Relaxed structures: R-3c LaCuO3(01-12) on R-3 CaSnO3(10-14)

3 cells of LaCuO3(01-12) on 2 of CaSnO3(10-14), with [2-1-10] along [1-210]; the film is strained by +0.6% and +0.5% in the plane and −0.2% along its normal. The learned potential PET-MAD placed the film on the substrate, for up to three pairs of terminations. DFT then relaxed up to 6 Å on each side of the interface, with the rest of the substrate held and the rest of the film rigid, and the same atoms of each slab alone.

The strained slab of R-3c LaCuO3(01-12) alone (18 Cu, 18 La and 54 O atoms), relaxed in r2SCAN+rVV10:
90
Lattice="5.5036 0 0 0 16.2775 0 0 0 23.04" pbc="T T F"
O 2.821 1.594 6.595
O 0.633 4.349 6.59
O 2.822 7.021 6.595
O 0.633 9.774 6.59
O 2.821 12.447 6.595
O 0.632 15.199 6.591
La 0.46 1.532 7.043
La 2.99 4.263 7.045
La 0.46 6.958 7.043
La 2.99 9.689 7.045
La 0.46 12.384 7.044
La 2.99 15.114 7.046
O 4.529 2.888 8.445
O 4.529 8.314 8.445
O 4.529 13.74 8.446
O 4.426 0.174 8.464
O 4.426 5.6 8.464
O 4.426 11.026 8.464
Cu 3.115 1.58 8.652
Cu 0.336 4.291 8.653
Cu 3.115 7.005 8.652
Cu 0.336 9.717 8.653
Cu 3.115 12.431 8.653
Cu 0.336 15.142 8.654
O 1.683 0.265 8.797
O 1.768 2.98 8.781
O 1.683 5.691 8.797
O 1.768 8.405 8.781
O 1.683 11.117 8.797
O 1.768 13.831 8.782
O 3.361 1.606 10.599
O 0.087 4.301 10.602
O 3.361 7.032 10.599
O 0.087 9.726 10.601
O 3.361 12.458 10.599
O 0.087 15.152 10.601
La 0.335 1.558 10.734
La 3.115 4.269 10.735
La 0.335 6.983 10.734
La 3.115 9.694 10.735
La 0.335 12.409 10.735
La 3.115 15.12 10.736
O 1.846 0.13 12.302
O 1.604 2.845 12.304
O 1.846 5.556 12.302
O 1.604 8.271 12.304
O 1.846 10.982 12.302
O 1.604 13.697 12.304
Cu 3.106 1.612 12.534
Cu 0.34 4.324 12.534
Cu 3.106 7.037 12.534
Cu 0.34 9.75 12.534
Cu 3.106 12.463 12.534
Cu 0.34 15.176 12.534
O 4.639 0.414 12.643
O 4.639 5.84 12.643
O 4.639 11.266 12.643
O 4.317 3.122 12.655
O 4.317 8.548 12.655
O 4.317 13.973 12.655
O 2.922 1.617 14.37
O 0.526 4.333 14.37
O 2.922 7.043 14.37
O 0.526 9.759 14.37
O 2.922 12.469 14.37
O 0.526 15.185 14.37
La 0.352 1.643 14.608
La 3.09 4.355 14.611
La 0.352 7.068 14.608
La 3.09 9.781 14.611
La 0.352 12.494 14.608
La 3.09 15.207 14.611
O 4.469 0.273 16.149
O 4.469 5.699 16.149
O 4.469 11.124 16.149
O 4.487 2.985 16.15
O 4.487 8.41 16.15
O 4.487 13.836 16.15
O 1.706 0.301 16.267
O 1.746 3.015 16.266
O 1.706 5.727 16.267
O 1.746 8.441 16.266
O 1.706 11.152 16.267
O 1.746 13.867 16.266
Cu 3.099 1.639 16.423
Cu 0.353 4.351 16.422
Cu 3.099 7.064 16.423
Cu 0.353 9.777 16.422
Cu 3.099 12.49 16.423
Cu 0.353 15.203 16.422

The interface (28 Ca, 18 Cu, 18 La, 138 O and 28 Sn atoms), relaxed in r2SCAN+rVV10:
230
Lattice="5.5036 0 0 0 16.2775 0 0 0 44.8" pbc="T T F"
O 3.832 0.21 6.706
O 3.832 8.349 6.706
O 5.064 5.6 7.331
O 5.064 13.739 7.331
O 0.91 1.284 7.416
O 0.91 9.422 7.416
Sn 5.427 7.565 7.676
Sn 5.427 15.704 7.676
Ca 5.488 3.33 7.786
Ca 5.488 11.469 7.786
Ca 2.918 5.326 8.09
Ca 2.918 13.464 8.09
Sn 2.73 0.902 8.228
Sn 2.73 9.041 8.228
O 3.362 2.914 8.428
O 3.362 11.053 8.428
O 1.753 7.175 8.558
O 1.753 15.313 8.558
O 4.33 8.088 9.324
O 4.33 16.227 9.324
O 1.128 4.163 9.556
O 1.128 12.302 9.556
O 2.09 1.298 10.231
O 2.09 9.437 10.231
O 3.705 5.09 10.282
O 3.705 13.229 10.282
Sn 2.743 3.206 10.498
Sn 2.743 11.345 10.498
Ca 2.737 7.132 10.764
Ca 2.737 15.271 10.764
Ca 0.01 0.783 11.03
Ca 0.01 8.922 11.03
Sn 0.004 4.688 11.208
Sn 0.004 12.827 11.208
O 4.544 2.817 11.417
O 4.544 10.956 11.417
O 0.659 6.604 11.521
O 0.659 14.743 11.521
O 1.628 3.708 12.167
O 1.628 11.846 12.167
O 3.876 7.909 12.549
O 3.876 16.048 12.549
O 4.838 5.008 13.208
O 4.838 13.147 13.208
O 0.962 0.671 13.269
O 0.962 8.81 13.269
Sn 0 6.93 13.499
Sn 0 15.069 13.499
Ca 0 2.704 13.695
Ca 0 10.842 13.695
Ca 2.752 4.496 13.998
Ca 2.752 12.634 13.998
Sn 2.752 0.269 14.195
Sn 2.752 8.408 14.195
O 1.79 6.528 14.424
O 1.79 14.667 14.424
O 3.418 2.191 14.486
O 3.418 10.33 14.486
O 4.379 7.429 15.145
O 4.379 15.568 15.145
O 1.124 3.492 15.526
O 1.124 11.63 15.526
O 2.086 0.591 16.186
O 3.713 4.393 16.247
O 2.086 8.73 16.186
O 3.713 12.531 16.247
Sn 2.752 2.513 16.477
Sn 2.752 10.652 16.477
Ca 2.752 6.425 16.673
Ca 2.752 14.564 16.673
Ca 0 0.079 16.976
Ca 0 8.217 16.976
Sn 0 3.991 17.172
Sn 0 12.13 17.172
O 4.542 2.111 17.402
O 4.542 10.25 17.402
O 0.666 5.913 17.463
O 0.666 14.052 17.463
O 1.628 3.012 18.123
O 1.628 11.151 18.123
O 3.876 7.213 18.504
O 3.876 15.352 18.504
O 4.838 4.312 19.163
O 0.962 8.114 19.225
O 4.838 12.451 19.163
O 0.962 16.253 19.225
Sn 0 6.234 19.454
Sn 0 14.373 19.454
Ca 0 2.008 19.651
Ca 0 10.147 19.651
Ca 2.752 3.8 19.954
Ca 2.752 11.939 19.954
Sn 2.752 7.713 20.15
Sn 2.752 15.851 20.15
O 3.418 1.496 20.441
O 1.79 5.833 20.38
O 3.418 9.634 20.441
O 1.79 13.972 20.38
O 4.379 6.734 21.1
O 4.379 14.872 21.1
O 1.124 2.796 21.482
O 1.124 10.935 21.482
O 2.088 8.038 22.13
O 2.086 16.193 22.14
O 3.715 3.697 22.211
O 3.736 11.812 22.18
Sn 2.726 1.836 22.461
Sn 2.761 9.963 22.464
Ca 2.726 5.724 22.575
Ca 2.739 13.802 22.565
Ca 5.49 15.718 22.842
Ca 0.007 7.592 22.921
Sn 0.018 11.364 23.123
Sn 5.481 3.28 23.159
O 0.601 13.365 23.238
O 4.557 9.539 23.335
O 4.521 1.425 23.367
O 0.664 5.199 23.449
O 1.593 2.394 24.122
O 1.676 10.488 24.117
O 3.859 6.544 24.335
O 3.827 14.685 24.325
O 1.011 7.492 25.145
O 4.921 11.741 25.079
O 0.814 15.601 25.109
O 4.738 3.618 25.201
Sn 5.503 13.689 25.16
Sn 5.429 5.586 25.333
Ca 5.238 1.259 25.654
Ca 0.358 9.571 25.906
Sn 2.635 15.135 25.932
Sn 2.827 7.119 25.983
O 3.019 0.812 26.071
O 1.721 13.299 26.076
Ca 2.511 3.12 26.171
O 3.641 8.996 26.28
O 1.639 5.289 26.413
Ca 3.185 11.594 26.415
O 4.217 13.964 26.708
O 4.326 6.07 26.904
O 0.539 2.178 27.813
O 2.006 10.118 27.891
O 2.35 7.352 28.033
Cu 3.687 9.098 28.142
O 4.975 10.733 28.067
O 2.625 15.362 28.149
Cu 1.612 0.696 28.198
Cu 1.397 5.791 28.22
Cu 4.479 3.201 28.312
O 3.224 1.843 28.402
O 3.006 4.309 28.442
O 5.157 8.019 28.376
Cu 1.055 11.675 28.364
Cu 4.151 14.261 28.458
O 0.12 15.861 28.516
O 0.154 4.551 28.746
O 2.627 12.663 28.657
O 5.463 13.043 28.921
La 4.107 6.196 29.572
La 1.16 8.803 29.995
O 3.609 9.081 30.032
O 1.56 6.191 30.051
La 4.263 0.681 30.216
La 1.617 3.32 30.211
La 1.427 14.362 30.154
O 1.614 0.76 30.331
O 1.393 11.288 30.346
La 3.978 11.546 30.255
O 3.897 14.504 30.267
O 4.111 3.211 30.386
O 5.236 7.297 31.854
O 0.023 9.992 32.047
O 5.454 1.923 32.119
O 0.239 4.573 32.054
Cu 1.333 6.114 32.07
Cu 4.038 8.785 32.088
O 5.366 12.769 32.061
O 0.128 15.505 32.086
Cu 1.41 0.697 32.203
Cu 4.205 3.412 32.19
Cu 1.306 11.481 32.171
Cu 4.146 14.261 32.172
O 2.837 4.846 32.31
O 2.535 7.596 32.333
O 2.656 12.983 32.285
O 2.72 2.134 32.404
O 2.827 10.272 32.426
O 2.848 15.698 32.401
La 4.128 0.721 33.974
La 1.358 3.434 33.974
La 4.128 6.147 33.974
La 1.358 8.859 33.974
La 4.128 11.573 33.974
La 1.358 14.285 33.974
O 1.091 0.689 34.083
O 4.402 3.41 34.08
O 1.091 6.115 34.083
O 4.402 8.836 34.08
O 1.091 11.54 34.083
O 4.402 14.262 34.08
O 2.837 1.978 35.852
O 2.656 4.688 35.856
O 2.837 7.404 35.852
O 2.656 10.114 35.856
O 2.837 12.83 35.852
O 2.656 15.54 35.856
Cu 1.347 0.717 36.016
Cu 4.144 3.431 36.015
Cu 1.347 6.143 36.016
Cu 4.144 8.857 36.015
Cu 1.347 11.568 36.016
Cu 4.144 14.283 36.015
O 0.105 2.175 36.22
O 5.39 4.885 36.228
O 0.105 7.601 36.22
O 5.39 10.311 36.228
O 0.105 13.027 36.22
O 5.39 15.737 36.228
La 3.995 0.81 37.668
La 1.499 3.518 37.667
La 3.995 6.235 37.668
La 1.499 8.943 37.667
La 3.995 11.661 37.668
La 1.499 14.369 37.667
O 1.673 0.636 38.087
O 3.818 3.339 38.093
O 1.673 6.061 38.087
O 3.818 8.765 38.093
O 1.673 11.487 38.087
O 3.818 14.191 38.093

The strained slab of R-3c LaCuO3(01-12) alone (18 Cu, 18 La and 54 O atoms), relaxed in r2SCAN+rVV10:
90
Lattice="5.5036 0 0 0 16.2775 0 0 0 23.04" pbc="T T F"
Cu 1.362 0.664 6.621
Cu 4.102 3.377 6.621
Cu 1.362 6.09 6.62
Cu 4.102 8.803 6.62
Cu 1.362 11.516 6.621
Cu 4.102 14.229 6.62
O 2.746 2.007 6.775
O 2.717 4.72 6.777
O 2.747 7.433 6.775
O 2.717 10.146 6.777
O 2.747 12.859 6.775
O 2.717 15.572 6.777
O 5.49 2.028 6.863
O 5.477 4.742 6.864
O 5.49 7.454 6.863
O 5.477 10.167 6.863
O 5.49 12.88 6.863
O 5.477 15.593 6.864
La 4.098 0.662 8.384
La 1.363 3.375 8.384
La 4.098 6.088 8.384
La 1.364 8.801 8.384
La 4.098 11.514 8.384
La 1.363 14.226 8.384
O 1.511 0.683 8.669
O 3.953 3.391 8.669
O 1.512 6.109 8.669
O 3.953 8.817 8.669
O 1.511 11.535 8.669
O 3.953 14.243 8.669
O 5.361 1.921 10.413
O 0.102 4.634 10.406
O 5.361 7.347 10.413
O 0.102 10.06 10.406
O 5.361 12.773 10.413
O 0.103 15.486 10.406
Cu 1.345 0.682 10.509
Cu 4.119 3.396 10.508
Cu 1.345 6.108 10.509
Cu 4.119 8.822 10.508
Cu 1.345 11.534 10.509
Cu 4.119 14.247 10.508
O 2.641 2.131 10.735
O 2.822 4.844 10.73
O 2.641 7.557 10.735
O 2.821 10.27 10.731
O 2.641 12.983 10.735
O 2.822 15.696 10.73
La 4.114 0.72 12.314
La 1.343 3.433 12.314
La 4.114 6.146 12.314
La 1.343 8.858 12.314
La 4.114 11.572 12.314
La 1.343 14.284 12.314
O 1.076 0.688 12.423
O 4.388 3.409 12.42
O 1.076 6.114 12.423
O 4.388 8.835 12.42
O 1.076 11.539 12.423
O 4.388 14.261 12.42
O 2.823 1.977 14.192
O 2.641 4.687 14.196
O 2.823 7.403 14.192
O 2.641 10.113 14.196
O 2.823 12.829 14.192
O 2.641 15.539 14.196
Cu 1.333 0.716 14.355
Cu 4.129 3.43 14.355
Cu 1.333 6.141 14.355
Cu 4.129 8.856 14.355
Cu 1.333 11.567 14.355
Cu 4.129 14.281 14.355
O 0.091 2.174 14.56
O 5.375 4.884 14.568
O 0.091 7.6 14.56
O 5.375 10.31 14.568
O 0.091 13.026 14.56
O 5.375 15.736 14.568
La 3.98 0.809 16.008
La 1.484 3.517 16.007
La 3.98 6.234 16.008
La 1.484 8.942 16.007
La 3.98 11.66 16.008
La 1.484 14.368 16.007
O 1.658 0.635 16.427
O 3.803 3.338 16.432
O 1.658 6.06 16.427
O 3.803 8.764 16.432
O 1.658 11.486 16.427
O 3.803 14.19 16.432
